Relaxed structures from a DFT study of Ni on Si's site at the Frank partial of interstitial type in Si (Fd-3m)

They can include metastable forms and reference structures, such as a clean host or a free molecule. Learned potentials proposed many of the starting structures, and made any amorphous part.

The defect in the dipole's cell (NiSi623, net moment 1.7 μB), relaxed in r2SCAN:
624
Lattice="20.0514 -20.3168 -0.0005 20.2121 20.3168 -0.0013 0 0 15.3992" pbc="T T T"
Si 25.358 -12.387 0.018
Si 18.648 -9.761 0.019
Si 14.116 -9.167 0.006
Si 20.898 -9.009 0.036
Si 14.139 -6.774 0.043
Si 25.567 6.787 0.035
Si 18.799 9.016 0.035
Si 25.581 9.18 -0.001
Si 21.047 9.768 0.014
Si 14.331 12.396 0.021
Si 25.375 -10.042 0.052
Si 27.662 -9.514 0.091
Si 27.66 -7.13 0.103
Si 20.928 -6.658 0.072
Si 29.923 -6.543 0.111
Si 23.208 -5.966 0.088
Si 16.374 -5.899 0.064
Si 23.261 -3.592 0.122
Si 16.391 -3.518 0.112
Si 25.545 -2.877 0.148
Si 11.803 -2.814 0.118
Si 18.672 -2.738 0.119
Si 21.049 2.748 0.116
Si 27.869 2.79 0.075
Si 23.328 3.526 0.105
Si 16.457 3.6 0.131
Si 23.334 5.908 0.057
Si 16.498 5.977 0.093
Si 9.775 6.562 0.125
Si 18.777 6.665 0.071
Si 12.042 7.142 0.111
Si 12.035 9.526 0.094
Si 14.322 10.051 0.054
Si 29.911 -4.142 0.186
Si 25.509 -0.457 0.205
Si 18.728 -0.365 0.182
Si 21.009 0.376 0.178
Si 14.169 2.893 0.161
Si 9.757 4.163 0.173
Si 14.181 0.472 0.274
Si 11.918 -0.296 0.424
Si 27.751 0.266 0.441
Si 8.294 -1.339 1.473
Si 6.005 -1.134 1.601
Si 31.129 1.235 1.582
Si 33.639 -1.129 1.728
Si 5.947 1.128 1.662
Si 33.474 1.127 1.686
Si 3.836 1.958 1.746
Si 37.787 1.975 1.75
Si 22.073 18.349 1.739
Si 19.725 -19.147 1.763
Si 17.551 -15.998 1.848
Si 6.383 -4.766 1.841
Si 8.503 -3.634 1.84
Si 35.773 -1.94 1.774
Si 31.136 3.588 1.846
Si 33.266 4.752 1.849
Si 22.125 16.008 1.838
Si 19.923 19.159 1.762
Si 24.114 -16.058 1.874
Si 19.747 -15.202 1.863
Si 13.063 -13.228 1.875
Si 26.441 -13.247 1.943
Si 19.753 -12.869 1.902
Si 15.249 -12.243 1.894
Si 21.99 -12.136 1.92
Si 15.271 -9.882 1.928
Si 10.81 -9.574 1.894
Si 17.5 -9.02 1.946
Si 10.859 -7.194 1.889
Si 33.315 -4.737 1.902
Si 35.609 -4.249 1.875
Si 6.36 4.743 1.9
Si 28.841 7.211 1.887
Si 22.197 9.028 1.941
Si 28.888 9.592 1.891
Si 24.424 9.889 1.921
Si 17.703 12.15 1.919
Si 24.43 12.246 1.886
Si 19.937 12.881 1.897
Si 26.613 13.224 1.866
Si 13.246 13.253 1.945
Si 19.93 15.213 1.858
Si 28.739 -10.435 2.021
Si 22.02 -9.798 1.957
Si 24.298 -9.163 1.978
Si 30.99 -7.484 2.027
Si 24.337 -6.794 2.006
Si 17.525 -6.656 1.985
Si 26.622 -6.155 2.024
Si 12.982 -6.032 1.97
Si 19.789 -5.879 2
Si 26.729 -3.735 2.041
Si 12.973 -3.595 2.033
Si 19.83 -3.514 2.038
Si 15.235 -2.736 2.044
Si 24.496 2.741 2.032
Si 19.893 3.526 2.037
Si 26.757 3.599 2.015
Si 19.921 5.89 1.998
Si 26.725 6.039 1.96
Si 13.108 6.207 2.04
Si 22.183 6.666 1.978
Si 15.39 6.823 2.014
Si 8.695 7.5 2.035
Si 15.409 9.187 1.981
Si 17.685 9.814 1.957
Si 10.955 10.45 2.021
Si 28.979 -2.901 2.064
Si 22.122 -2.784 2.05
Si 22.167 -0.407 2.11
Si 24.45 0.341 2.143
Si 17.584 0.42 2.114
Si 17.604 2.796 2.058
Si 10.792 3.156 2.133
Si 13.072 3.799 2.076
Ni 29.046 -0.492 2.203
Si 15.314 -0.341 2.17
Si 10.876 0.717 2.424
Si 8.822 -0.068 3.335
Si 5.025 -1.925 3.548
Si 30.737 0.023 3.575
Si 7.148 1.597 3.582
Si 34.597 1.923 3.566
Si 20.743 -18.342 3.69
Si 32.484 -1.605 3.681
Si 2.868 -1.157 3.653
Si 36.816 -1.145 3.679
Si 2.831 1.157 3.671
Si 36.763 1.169 3.655
Si 18.907 18.352 3.688
Si 20.825 -15.999 3.782
Si 23.043 -15.259 3.802
Si 16.449 -15.235 3.775
Si 16.424 -12.911 3.813
Si 23.078 -12.944 3.842
Si 18.639 -12.099 3.829
Si 11.959 -10.229 3.821
Si 9.709 -6.54 3.804
Si 5.178 -4.214 3.756
Si 9.729 -4.148 3.788
Si 32.238 -3.9 3.836
Si 7.441 3.884 3.821
Si 29.972 4.187 3.8
Si 34.489 4.22 3.761
Si 29.992 6.571 3.807
Si 32.124 7.724 3.804
Si 25.582 9.179 3.848
Si 27.742 10.25 3.816
Si 21.05 12.109 3.825
Si 27.786 12.616 3.796
Si 23.262 12.921 3.807
Si 16.612 12.954 3.84
Si 23.222 15.242 3.768
Si 16.635 15.268 3.799
Si 18.852 16.009 3.777
Si 25.359 -12.385 3.868
Si 25.377 -10.039 3.9
Si 18.653 -9.756 3.867
Si 27.663 -9.507 3.94
Si 14.119 -9.164 3.855
Si 20.904 -9.002 3.884
Si 27.662 -7.12 3.946
Si 14.14 -6.771 3.892
Si 20.94 -6.649 3.919
Si 23.223 -5.955 3.932
Si 16.376 -5.897 3.913
Si 29.907 -4.102 3.938
Si 23.334 3.526 3.945
Si 23.336 5.908 3.904
Si 16.497 5.977 3.942
Si 18.777 6.666 3.919
Si 25.569 6.786 3.881
Si 18.799 9.017 3.884
Si 12.034 9.527 3.943
Si 21.048 9.768 3.862
Si 14.321 10.052 3.904
Si 14.331 12.396 3.87
Si 29.919 -6.514 3.956
Si 23.291 -3.577 3.962
Si 16.393 -3.517 3.961
Si 25.593 -2.877 3.965
Si 11.803 -2.813 3.968
Si 18.674 -2.737 3.966
Si 25.737 -0.465 4.021
Si 18.732 -0.365 4.029
Si 21.015 0.375 4.02
Si 21.053 2.748 3.962
Si 27.942 2.844 3.96
Si 14.168 2.893 4.01
Si 16.457 3.601 3.98
Si 9.756 4.164 4.023
Si 9.775 6.563 3.975
Si 12.04 7.143 3.961
Si 28.112 0.326 4.114
Si 14.18 0.472 4.122
Si 11.916 -0.295 4.273
Si 8.291 -1.338 5.323
Si 31.433 1.379 5.41
Si 6.003 -1.134 5.451
Si 5.944 1.128 5.512
Si 33.704 1.146 5.512
Si 19.721 -19.145 5.608
Si 35.843 -1.956 5.614
Si 33.737 -1.118 5.564
Si 3.833 1.958 5.596
Si 37.781 1.977 5.592
Si 22.071 18.351 5.587
Si 19.921 19.16 5.609
Si 24.113 -16.058 5.724
Si 17.549 -15.997 5.695
Si 19.746 -15.204 5.711
Si 13.084 -13.202 5.727
Si 15.266 -12.228 5.744
Si 10.811 -9.573 5.744
Si 10.859 -7.193 5.739
Si 6.383 -4.766 5.691
Si 35.623 -4.256 5.726
Si 8.502 -3.634 5.689
Si 31.192 3.674 5.709
Si 6.359 4.743 5.749
Si 33.31 4.79 5.704
Si 28.84 7.218 5.741
Si 28.888 9.597 5.742
Si 24.43 12.247 5.735
Si 19.937 12.881 5.746
Si 26.613 13.224 5.716
Si 19.93 15.213 5.706
Si 22.124 16.009 5.686
Si 26.441 -13.247 5.792
Si 19.751 -12.871 5.75
Si 21.987 -12.14 5.769
Si 15.279 -9.87 5.777
Si 22.014 -9.804 5.807
Si 24.291 -9.173 5.827
Si 17.508 -9.013 5.795
Si 17.531 -6.65 5.833
Si 12.982 -6.032 5.82
Si 19.796 -5.874 5.846
Si 33.327 -4.744 5.758
Si 19.921 5.89 5.846
Si 26.723 6.052 5.813
Si 22.183 6.666 5.825
Si 22.197 9.028 5.79
Si 15.409 9.186 5.83
Si 17.685 9.815 5.806
Si 24.424 9.889 5.769
Si 17.703 12.151 5.768
Si 13.252 13.25 5.798
Si 28.74 -10.433 5.869
Si 30.993 -7.476 5.867
Si 24.32 -6.808 5.857
Si 26.601 -6.187 5.878
Si 26.652 -3.777 5.903
Si 12.973 -3.595 5.882
Si 19.839 -3.509 5.882
Si 28.929 -3.122 5.948
Si 22.136 -2.78 5.887
Si 15.235 -2.736 5.892
Si 22.213 -0.405 5.921
Si 24.521 0.346 5.93
Si 24.5 2.746 5.871
Si 17.604 2.796 5.905
Si 19.894 3.526 5.882
Si 26.748 3.616 5.866
Si 13.071 3.799 5.925
Si 13.107 6.207 5.889
Si 15.389 6.823 5.864
Si 8.694 7.501 5.885
Si 10.954 10.455 5.868
Si 15.313 -0.341 6.018
Si 17.584 0.42 5.958
Si 10.791 3.156 5.982
Si 28.833 -0.672 6.259
Si 10.873 0.717 6.274
Si 8.818 -0.067 7.186
Si 30.866 0.079 7.244
Si 5.022 -1.924 7.398
Si 7.142 1.597 7.433
Si 20.738 -18.343 7.541
Si 32.54 -1.584 7.481
Si 2.865 -1.157 7.504
Si 36.835 -1.145 7.538
Si 2.827 1.157 7.52
Si 36.809 1.17 7.527
Si 34.662 1.943 7.454
Si 18.921 18.35 7.545
Si 20.822 -16 7.632
Si 16.464 -15.226 7.63
Si 5.178 -4.214 7.606
Si 9.728 -4.148 7.638
Si 34.509 4.236 7.623
Si 27.785 12.618 7.646
Si 23.221 15.243 7.617
Si 18.857 16.008 7.629
Si 23.041 -15.261 7.652
Si 16.431 -12.904 7.666
Si 23.076 -12.946 7.692
Si 25.356 -12.388 7.717
Si 18.644 -12.096 7.68
Si 11.958 -10.23 7.671
Si 18.653 -9.755 7.717
Si 14.12 -9.163 7.705
Si 20.902 -9.005 7.734
Si 14.141 -6.771 7.741
Si 9.709 -6.539 7.654
Si 32.252 -3.875 7.677
Si 7.44 3.883 7.671
Si 29.964 4.176 7.651
Si 29.986 6.565 7.66
Si 25.565 6.791 7.733
Si 32.123 7.722 7.654
Si 18.799 9.017 7.732
Si 25.58 9.184 7.698
Si 21.047 9.769 7.711
Si 27.741 10.253 7.668
Si 21.05 12.11 7.674
Si 14.335 12.392 7.722
Si 23.261 12.922 7.655
Si 16.615 12.952 7.692
Si 16.641 15.266 7.653
Si 25.374 -10.043 7.751
Si 27.66 -9.513 7.791
Si 27.658 -7.13 7.801
Si 20.932 -6.653 7.77
Si 29.923 -6.546 7.813
Si 23.211 -5.964 7.785
Si 16.377 -5.896 7.761
Si 29.935 -4.146 7.849
Si 23.262 -3.587 7.818
Si 16.395 -3.516 7.808
Si 25.55 -2.879 7.837
Si 11.803 -2.814 7.817
Si 18.678 -2.736 7.81
Si 21.034 0.375 7.843
Si 21.052 2.748 7.807
Si 27.898 2.834 7.811
Si 23.331 3.524 7.79
Si 16.456 3.6 7.827
Si 23.335 5.908 7.751
Si 16.497 5.976 7.79
Si 9.774 6.562 7.824
Si 18.777 6.666 7.767
Si 12.04 7.143 7.81
Si 12.035 9.527 7.79
Si 14.322 10.049 7.755
Si 25.547 -0.455 7.942
Si 18.744 -0.365 7.863
Si 14.168 2.893 7.858
Si 9.755 4.163 7.873
Si 14.178 0.471 7.969
Si 11.916 -0.296 8.122
Si 27.799 0.317 8.114
Si 8.288 -1.338 9.173
Si 31.384 1.352 9.22
Si 5.999 -1.134 9.303
Si 33.668 1.15 9.348
Si 33.733 -1.113 9.408
Si 5.937 1.128 9.365
Si 22.076 18.349 9.442
Si 19.737 -19.146 9.472
Si 6.382 -4.765 9.541
Si 8.502 -3.634 9.54
Si 35.839 -1.951 9.465
Si 3.823 1.956 9.451
Si 37.804 1.979 9.465
Si 22.127 16.008 9.538
Si 19.927 19.159 9.468
Si 24.11 -16.061 9.574
Si 17.555 -15.995 9.551
Si 19.75 -15.203 9.564
Si 13.08 -13.205 9.577
Si 26.439 -13.249 9.642
Si 19.752 -12.871 9.602
Si 15.263 -12.231 9.594
Si 21.987 -12.142 9.62
Si 15.275 -9.873 9.628
Si 10.81 -9.573 9.594
Si 17.504 -9.016 9.646
Si 10.859 -7.193 9.589
Si 33.328 -4.736 9.603
Si 35.624 -4.253 9.576
Si 31.186 3.654 9.552
Si 6.356 4.741 9.599
Si 33.303 4.785 9.554
Si 28.838 7.217 9.592
Si 22.195 9.029 9.638
Si 28.887 9.595 9.593
Si 24.421 9.893 9.619
Si 17.705 12.149 9.619
Si 24.428 12.25 9.585
Si 19.939 12.88 9.597
Si 26.612 13.226 9.566
Si 13.252 13.254 9.645
Si 19.933 15.212 9.558
Si 28.739 -10.438 9.72
Si 22.011 -9.806 9.657
Si 24.287 -9.178 9.678
Si 30.997 -7.489 9.726
Si 24.312 -6.815 9.708
Si 17.525 -6.654 9.683
Si 26.592 -6.196 9.73
Si 12.983 -6.032 9.669
Si 19.787 -5.88 9.698
Si 12.974 -3.595 9.731
Si 19.823 -3.516 9.735
Si 22.111 -2.786 9.745
Si 15.237 -2.737 9.741
Si 24.471 2.75 9.73
Si 19.891 3.525 9.729
Si 26.728 3.615 9.722
Si 19.919 5.89 9.694
Si 26.717 6.052 9.663
Si 13.108 6.206 9.738
Si 22.181 6.666 9.672
Si 15.39 6.821 9.713
Si 8.693 7.498 9.734
Si 15.411 9.184 9.68
Si 17.686 9.813 9.656
Si 10.955 10.446 9.719
Si 26.629 -3.789 9.759
Si 28.907 -3.146 9.813
Si 22.134 -0.409 9.796
Si 17.588 0.419 9.798
Si 24.396 0.353 9.833
Si 17.602 2.796 9.752
Si 10.792 3.155 9.831
Si 13.072 3.798 9.775
Si 15.317 -0.341 9.861
Si 28.813 -0.708 10.105
Si 10.876 0.716 10.123
Si 8.821 -0.068 11.034
Si 30.843 0.078 11.078
Si 5.021 -1.924 11.252
Si 32.52 -1.586 11.317
Si 7.146 1.597 11.28
Si 34.625 1.935 11.302
Si 20.732 -18.344 11.41
Si 2.863 -1.157 11.361
Si 36.825 -1.145 11.392
Si 2.822 1.157 11.382
Si 36.782 1.17 11.376
Si 18.913 18.352 11.399
Si 20.822 -16.001 11.486
Si 23.041 -15.262 11.503
Si 16.457 -15.231 11.481
Si 16.427 -12.908 11.517
Si 23.074 -12.948 11.543
Si 18.64 -12.1 11.531
Si 11.956 -10.233 11.521
Si 9.71 -6.539 11.503
Si 5.178 -4.214 11.458
Si 9.729 -4.148 11.487
Si 32.246 -3.879 11.523
Si 7.441 3.883 11.52
Si 29.958 4.163 11.495
Si 34.5 4.229 11.474
Si 29.986 6.555 11.507
Si 32.119 7.718 11.503
Si 25.578 9.187 11.546
Si 27.74 10.252 11.517
Si 21.05 12.109 11.526
Si 27.786 12.617 11.496
Si 23.261 12.921 11.508
Si 16.615 12.952 11.541
Si 23.221 15.243 11.47
Si 16.641 15.267 11.503
Si 18.856 16.009 11.479
Si 25.355 -12.39 11.568
Si 25.372 -10.046 11.601
Si 18.649 -9.758 11.568
Si 27.658 -9.517 11.641
Si 14.117 -9.166 11.556
Si 20.898 -9.009 11.585
Si 14.138 -6.773 11.592
Si 20.926 -6.658 11.62
Si 23.204 -5.969 11.636
Si 16.373 -5.899 11.613
Si 23.312 3.533 11.646
Si 23.328 5.913 11.603
Si 16.499 5.975 11.641
Si 18.778 6.664 11.619
Si 25.558 6.796 11.581
Si 18.8 9.016 11.584
Si 12.037 9.523 11.641
Si 21.048 9.767 11.562
Si 14.323 10.049 11.603
Si 14.336 12.392 11.569
Si 27.654 -7.134 11.653
Si 29.92 -6.553 11.665
Si 29.929 -4.155 11.711
Si 23.249 -3.593 11.67
Si 16.389 -3.518 11.66
Si 25.534 -2.885 11.692
Si 11.805 -2.814 11.667
Si 18.668 -2.739 11.665
Si 18.713 -0.366 11.722
Si 20.984 0.377 11.712
Si 21.037 2.75 11.66
Si 27.884 2.825 11.655
Si 14.17 2.893 11.708
Si 16.459 3.599 11.678
Si 9.756 4.162 11.722
Si 9.775 6.561 11.674
Si 12.041 7.14 11.66
Si 25.511 -0.462 11.785
Si 14.185 0.471 11.819
Si 27.766 0.301 11.942
Si 11.921 -0.296 11.97
Si 8.294 -1.338 13.022
Si 31.338 1.333 13.086
Si 6.005 -1.134 13.151
Si 5.948 1.128 13.213
Si 33.628 1.145 13.201
Si 19.701 -19.146 13.332
Si 35.816 -1.949 13.314
Si 33.702 -1.118 13.259
Si 3.838 1.958 13.298
Si 37.754 1.972 13.33
Si 22.065 18.351 13.297
Si 19.912 19.159 13.325
Si 24.113 -16.058 13.425
Si 17.545 -16 13.403
Si 19.743 -15.207 13.415
Si 13.076 -13.213 13.426
Si 15.258 -12.235 13.445
Si 10.809 -9.575 13.444
Si 10.859 -7.195 13.439
Si 6.384 -4.766 13.391
Si 33.325 -4.741 13.449
Si 35.62 -4.253 13.423
Si 8.503 -3.634 13.389
Si 31.173 3.642 13.402
Si 6.359 4.742 13.449
Si 33.293 4.776 13.405
Si 28.837 7.21 13.44
Si 28.888 9.59 13.441
Si 24.43 12.247 13.436
Si 19.937 12.881 13.447
Si 26.613 13.225 13.416
Si 19.93 15.213 13.41
Si 22.123 16.009 13.389
Si 26.44 -13.248 13.492
Si 19.747 -12.875 13.453
Si 21.983 -12.145 13.47
Si 15.274 -9.876 13.478
Si 22.008 -9.81 13.507
Si 24.284 -9.182 13.528
Si 17.502 -9.019 13.496
Si 17.523 -6.656 13.534
Si 12.982 -6.033 13.52
Si 19.786 -5.881 13.549
Si 19.92 5.89 13.548
Si 26.713 6.053 13.505
Si 22.181 6.666 13.529
Si 22.196 9.028 13.491
Si 15.41 9.186 13.53
Si 17.686 9.814 13.507
Si 24.423 9.89 13.471
Si 17.703 12.151 13.47
Si 13.251 13.25 13.491
Si 28.74 -10.437 13.57
Si 30.997 -7.492 13.577
Si 24.308 -6.819 13.559
Si 26.587 -6.201 13.58
Si 26.621 -3.796 13.61
Si 12.973 -3.595 13.583
Si 19.822 -3.517 13.587
Si 22.11 -2.787 13.6
Si 15.235 -2.737 13.594
Si 22.12 -0.41 13.641
Si 17.602 2.796 13.608
Si 24.465 2.751 13.573
Si 19.891 3.526 13.587
Si 26.718 3.62 13.564
Si 13.073 3.798 13.625
Si 13.108 6.206 13.589
Si 15.391 6.822 13.563
Si 8.695 7.498 13.584
Si 10.957 10.444 13.568
Si 28.897 -3.152 13.668
Si 15.313 -0.341 13.719
Si 17.582 0.42 13.663
Si 24.375 0.354 13.677
Si 10.792 3.155 13.681
Si 28.734 -0.722 13.942
Si 10.879 0.716 13.972
Si 8.824 -0.069 14.884
Si 30.767 0.016 14.927
Si 5.026 -1.925 15.098
Si 7.151 1.597 15.131
Si 20.744 -18.342 15.244
Si 32.486 -1.606 15.168
Si 2.87 -1.157 15.205
Si 36.794 -1.146 15.25
Si 2.832 1.157 15.222
Si 36.718 1.167 15.248
Si 34.535 1.911 15.193
Si 20.824 -15.999 15.334
Si 16.446 -15.24 15.331
Si 5.179 -4.215 15.307
Si 9.729 -4.148 15.338
Si 29.935 4.148 15.34
Si 34.485 4.214 15.326
Si 27.786 12.616 15.345
Si 23.222 15.243 15.318
Si 18.85 16.01 15.33
Si 18.89 18.354 15.253
Si 23.043 -15.26 15.352
Si 16.42 -12.915 15.367
Si 23.077 -12.945 15.392
Si 18.635 -12.103 15.381
Si 11.956 -10.235 15.37
Si 9.709 -6.54 15.353
Si 32.23 -3.899 15.365
Si 7.442 3.884 15.37
Si 29.986 6.546 15.355
Si 32.115 7.715 15.351
Si 27.741 10.25 15.366
Si 21.05 12.109 15.375
Si 23.262 12.921 15.357
Si 16.611 12.955 15.392
Si 16.634 15.27 15.355
